Relaxed structures: Pm-3m LaAlO3(110) on F-43m HfPdSn(110)

4 cells of LaAlO3(110) on 3 of HfPdSn(110), with [001] along [1-1-2]; the film is strained by +2.2% and +2.2% in the plane and −0.9% along its normal. The learned potential PET-MAD placed the film on the substrate, for up to three pairs of terminations. DFT then relaxed up to 6 Å on each side of the interface, with the rest of the substrate held and the rest of the film rigid, and the same atoms of each slab alone.

The interface (28 Al, 30 Hf, 28 La, 84 O, 30 Pd and 30 Sn atoms), relaxed in r2SCAN+rVV10:
230
Lattice="4.4555 6.301 0 -8.911 6.301 0 0 0 53.76" pbc="T T F"
Sn -6.681 6.199 6.819
Sn -2.226 6.199 6.819
Sn 2.23 6.199 6.819
Pd 0.001 1.553 7.099
Hf -2.224 3.116 7.131
Pd -4.455 7.854 7.099
Pd 0.001 7.854 7.099
Hf -6.679 9.418 7.131
Hf -2.224 9.418 7.131
Hf 0.002 0.003 9.2
Hf -4.453 6.304 9.2
Hf 0.002 6.304 9.2
Sn -4.455 3.163 9.251
Sn 0 3.163 9.251
Pd -6.684 4.73 9.275
Pd -2.228 4.73 9.275
Pd 2.227 4.73 9.275
Sn -4.455 9.464 9.251
Pd 0 1.575 11.477
Hf -2.228 3.151 11.477
Hf 2.228 3.151 11.477
Sn -6.683 6.301 11.477
Sn -2.228 6.301 11.477
Sn 2.228 6.301 11.477
Pd -4.455 7.876 11.477
Pd 0 7.876 11.477
Hf -2.228 9.452 11.477
Hf 0 0 13.705
Sn -4.456 3.151 13.705
Sn 0 3.151 13.705
Pd -6.683 4.726 13.705
Pd -2.228 4.726 13.705
Pd 2.228 4.726 13.705
Hf -4.455 6.301 13.705
Hf 0 6.301 13.705
Sn -4.455 9.452 13.705
Pd 0 1.575 15.933
Hf -2.228 3.151 15.933
Hf 2.228 3.151 15.933
Sn -6.683 6.301 15.933
Sn -2.228 6.301 15.933
Sn 2.228 6.301 15.933
Pd -4.455 7.876 15.933
Pd 0 7.876 15.933
Hf -2.228 9.452 15.933
Hf 0 0 18.16
Sn -4.456 3.151 18.16
Sn 0 3.151 18.16
Pd -6.683 4.726 18.16
Pd -2.228 4.726 18.16
Pd 2.228 4.726 18.16
Hf -4.455 6.301 18.16
Hf 0 6.301 18.16
Sn -4.455 9.452 18.16
Pd 0 1.575 20.388
Hf -2.228 3.151 20.388
Hf 2.228 3.151 20.388
Sn -6.683 6.301 20.388
Sn -2.228 6.301 20.388
Sn 2.228 6.301 20.388
Pd -4.455 7.876 20.388
Pd 0 7.876 20.388
Hf -2.228 9.452 20.388
Sn -4.469 3.171 22.595
Sn -0.001 3.158 22.605
Pd -6.684 4.739 22.627
Pd -2.23 4.735 22.602
Pd 2.236 4.704 22.605
Hf -4.457 6.319 22.642
Hf 0.004 6.306 22.61
Sn -4.438 9.441 22.632
Hf -4.455 12.586 22.61
Pd -0.02 1.55 24.809
Hf -2.261 3.129 24.811
Sn 2.201 6.255 24.818
Sn -2.225 6.385 24.795
Pd 0.015 7.895 24.794
Hf -6.635 9.412 24.847
Sn -6.65 6.318 24.871
Pd -4.444 7.889 24.908
Hf -2.238 9.498 24.906
Sn -0.003 3.268 26.84
Pd -2.252 4.726 26.822
Hf 4.363 6.24 26.965
Pd -2.291 11.045 27.015
Pd 2.238 4.676 27.145
Hf 0.075 6.229 27.055
Sn -0.072 9.391 27.124
Hf -4.396 6.336 27.335
Sn -4.484 9.374 27.255
O 0.115 0.769 28.762
O -5.74 5.995 28.901
O -3.136 6.711 28.927
O -0.085 5.996 29.023
O -2.246 2.497 29.131
La -6.724 8.111 29.78
La -1.979 4.691 29.87
Al 1.186 4.95 30.015
Al -0.993 1.661 30.069
O 0.163 3.294 30.119
Al -5.637 4.739 30.124
Al -3.091 8.029 30.094
La 0.353 8.025 30.128
La -4.492 11.204 30.088
O -2.164 9.56 30.197
O 2.374 6.389 30.336
O -4.188 4.243 31.066
O 2.423 3.939 31.211
O -4.486 8.481 31.157
O 0.219 0.905 31.342
O -6.469 5.67 31.409
O -2.157 7.141 31.383
O 0.172 5.549 31.518
O -1.978 2.446 31.617
Al -5.476 9.505 32.643
O -4.292 11.041 32.594
La 0.141 3.266 32.656
Al -7.647 6.434 32.681
La -4.317 6.405 32.731
Al -1.007 6.392 32.699
O 0.077 8.084 32.684
Al -3.152 3.277 32.765
O -2.135 4.851 32.811
La 2.339 6.425 32.757
O -6.577 7.999 32.812
La -2.112 9.54 32.791
O -4.409 4.095 33.936
O 0.071 0.851 34.008
O 2.37 4.084 33.985
O -2.107 7.23 34.029
O -4.296 8.762 33.959
O -6.611 5.614 34.053
O 0.109 5.693 34.082
O -2.193 2.499 34.152
Al -0.993 1.685 35.356
O 0.12 3.261 35.356
Al -5.448 4.835 35.356
La -2.107 4.837 35.357
Al 1.235 4.835 35.356
O -4.335 6.412 35.356
O 2.348 6.412 35.356
La -6.562 7.987 35.357
Al -3.22 7.986 35.356
La 0.121 7.987 35.357
O -2.107 9.562 35.356
La -4.335 11.138 35.357
O 0.121 0.898 36.68
O -2.106 2.472 36.679
O -4.335 4.048 36.68
O 2.349 4.048 36.68
O -6.561 5.622 36.679
O 0.122 5.622 36.679
O -2.107 7.199 36.68
O -4.333 8.773 36.679
Al -3.22 3.26 38.002
La 0.121 3.261 38.002
O -2.107 4.836 38.002
Al -7.676 6.41 38.002
La -4.335 6.412 38.002
Al -0.992 6.41 38.002
La 2.349 6.412 38.002
O -6.563 7.987 38.002
O 0.12 7.987 38.002
Al -5.448 9.561 38.002
La -2.107 9.562 38.002
O -4.335 11.137 38.002
O 0.122 0.896 39.324
O -2.107 2.473 39.325
O -4.333 4.047 39.324
O 2.35 4.047 39.324
O -6.562 5.624 39.325
O 0.121 5.624 39.325
O -2.106 7.197 39.324
O -4.335 8.774 39.325
Al -0.993 1.685 40.647
O 0.12 3.261 40.647
Al -5.448 4.835 40.647
La -2.107 4.837 40.647
Al 1.235 4.835 40.647
O -4.335 6.412 40.647
O 2.348 6.412 40.647
La -6.562 7.987 40.647
Al -3.22 7.986 40.647
La 0.121 7.987 40.647
O -2.107 9.562 40.647
La -4.335 11.138 40.647
O -2.189 2.529 41.871
O -6.645 5.679 41.871
O 0.038 5.679 41.871
O -4.417 8.83 41.871
O 0.057 0.943 42.049
O -4.399 4.094 42.049
O 2.284 4.094 42.049
O -2.171 7.244 42.049
La 0.158 3.241 43.278
Al -3.219 3.26 43.296
O -2.134 4.855 43.301
Al -7.675 6.41 43.296
La -4.297 6.391 43.278
Al -0.992 6.41 43.296
La 2.386 6.391 43.278
O -6.59 8.005 43.301
O 0.094 8.005 43.301
La -2.07 9.542 43.278
Al -5.447 9.561 43.296
O -4.362 11.156 43.301
O -1.995 2.393 44.395
O -6.451 5.544 44.395
O 0.233 5.544 44.395
O -4.223 8.694 44.395
O 0.2 0.84 44.816
O -4.256 3.991 44.816
O 2.427 3.991 44.816
O -2.028 7.141 44.816
Al -1.12 1.777 45.847
Al -5.576 4.928 45.847
Al 1.108 4.928 45.847
Al -3.348 8.078 45.847
O 0.188 3.213 45.953
La -2.013 4.775 45.992
O -4.268 6.364 45.953
O 2.415 6.364 45.953
La -6.468 7.925 45.992
La 0.215 7.925 45.992
O -2.04 9.514 45.953
La -4.24 11.076 45.992
O -2.343 2.639 46.924
O -6.798 5.79 46.924
O -0.115 5.79 46.924
O -4.57 8.94 46.924

The strained slab of Pm-3m LaAlO3(110) alone (28 Al, 28 La and 84 O atoms), relaxed in r2SCAN+rVV10:
140
Lattice="4.4555 6.301 0 -8.911 6.301 0 0 0 32" pbc="T T F"
O -2.333 2.633 7.076
O -6.788 5.784 7.076
O -0.105 5.784 7.076
O -4.561 8.934 7.076
O 0.194 3.21 8.043
La -2.023 4.777 7.99
O -4.261 6.36 8.043
O 2.422 6.36 8.043
La -6.478 7.927 7.99
La 0.205 7.927 7.99
O -2.033 9.511 8.043
La -4.251 11.078 7.99
Al -1.12 1.776 8.148
Al -5.575 4.926 8.148
Al 1.108 4.926 8.148
Al -3.348 8.077 8.148
O 0.21 0.836 9.163
O -4.245 3.986 9.163
O 2.438 3.986 9.163
O -2.018 7.137 9.163
O -1.985 2.388 9.602
O -6.441 5.539 9.602
O 0.243 5.539 9.602
O -4.213 8.689 9.602
La 0.154 3.237 10.716
Al -3.216 3.258 10.697
O -2.132 4.855 10.682
Al -7.671 6.408 10.697
La -4.301 6.388 10.716
Al -0.988 6.409 10.697
La 2.382 6.388 10.716
O -6.588 8.005 10.682
O 0.095 8.005 10.682
La -2.073 9.538 10.716
Al -5.444 9.559 10.697
O -4.36 11.156 10.682
O 0.054 0.945 11.938
O -4.401 4.096 11.938
O 2.282 4.096 11.938
O -2.173 7.246 11.938
O -2.191 2.533 12.124
O -6.646 5.683 12.124
O 0.037 5.684 12.124
O -4.419 8.834 12.124
Al -0.991 1.684 13.354
O 0.122 3.261 13.354
Al -5.447 4.835 13.354
La -2.106 4.836 13.354
Al 1.236 4.835 13.354
O -4.334 6.411 13.354
O 2.349 6.411 13.354
La -6.561 7.987 13.354
Al -3.219 7.985 13.354
La 0.122 7.987 13.354
O -2.106 9.562 13.354
La -4.333 11.137 13.354
O 0.122 0.898 14.677
O -2.105 2.471 14.676
O -4.333 4.048 14.677
O 2.35 4.048 14.677
O -6.56 5.622 14.676
O 0.123 5.622 14.676
O -2.106 7.199 14.677
O -4.332 8.772 14.676
Al -3.219 3.259 15.999
La 0.122 3.261 15.999
O -2.106 4.836 15.999
Al -7.675 6.41 15.999
La -4.333 6.411 15.999
Al -0.991 6.41 15.999
La 2.35 6.411 15.999
O -6.562 7.986 15.999
O 0.122 7.986 15.999
Al -5.447 9.56 15.999
La -2.106 9.562 15.999
O -4.334 11.137 15.999
O 0.123 0.896 17.322
O -2.106 2.473 17.323
O -4.332 4.047 17.322
O 2.351 4.047 17.322
O -6.561 5.623 17.323
O 0.122 5.623 17.323
O -2.105 7.197 17.322
O -4.333 8.774 17.323
Al -0.991 1.684 18.644
O 0.122 3.261 18.644
Al -5.447 4.835 18.644
La -2.106 4.836 18.645
Al 1.236 4.835 18.644
O -4.334 6.411 18.644
O 2.349 6.411 18.644
La -6.561 7.987 18.645
Al -3.219 7.985 18.644
La 0.122 7.987 18.645
O -2.106 9.562 18.644
La -4.333 11.137 18.645
O -2.188 2.529 19.868
O -6.644 5.679 19.868
O 0.039 5.679 19.868
O -4.416 8.83 19.868
O 0.058 0.943 20.046
O -4.398 4.093 20.046
O 2.286 4.094 20.046
O -2.17 7.244 20.046
La 0.159 3.24 21.276
Al -3.218 3.26 21.293
O -2.133 4.854 21.298
Al -7.674 6.41 21.293
La -4.296 6.391 21.276
Al -0.99 6.41 21.293
La 2.387 6.391 21.276
O -6.588 8.005 21.298
O 0.095 8.005 21.298
La -2.068 9.541 21.276
Al -5.446 9.561 21.293
O -4.361 11.155 21.298
O -1.994 2.393 22.393
O -6.449 5.543 22.393
O 0.234 5.543 22.393
O -4.222 8.694 22.393
O 0.201 0.84 22.813
O -4.255 3.99 22.813
O 2.429 3.991 22.813
O -2.027 7.141 22.813
Al -1.119 1.777 23.844
Al -5.574 4.927 23.844
Al 1.109 4.927 23.844
Al -3.347 8.078 23.844
O 0.189 3.213 23.951
La -2.011 4.774 23.989
O -4.267 6.364 23.951
O 2.417 6.364 23.951
La -6.467 7.925 23.989
La 0.216 7.925 23.989
O -2.039 9.514 23.951
La -4.239 11.075 23.989
O -2.342 2.639 24.922
O -6.797 5.789 24.922
O -0.114 5.789 24.922
O -4.569 8.94 24.922
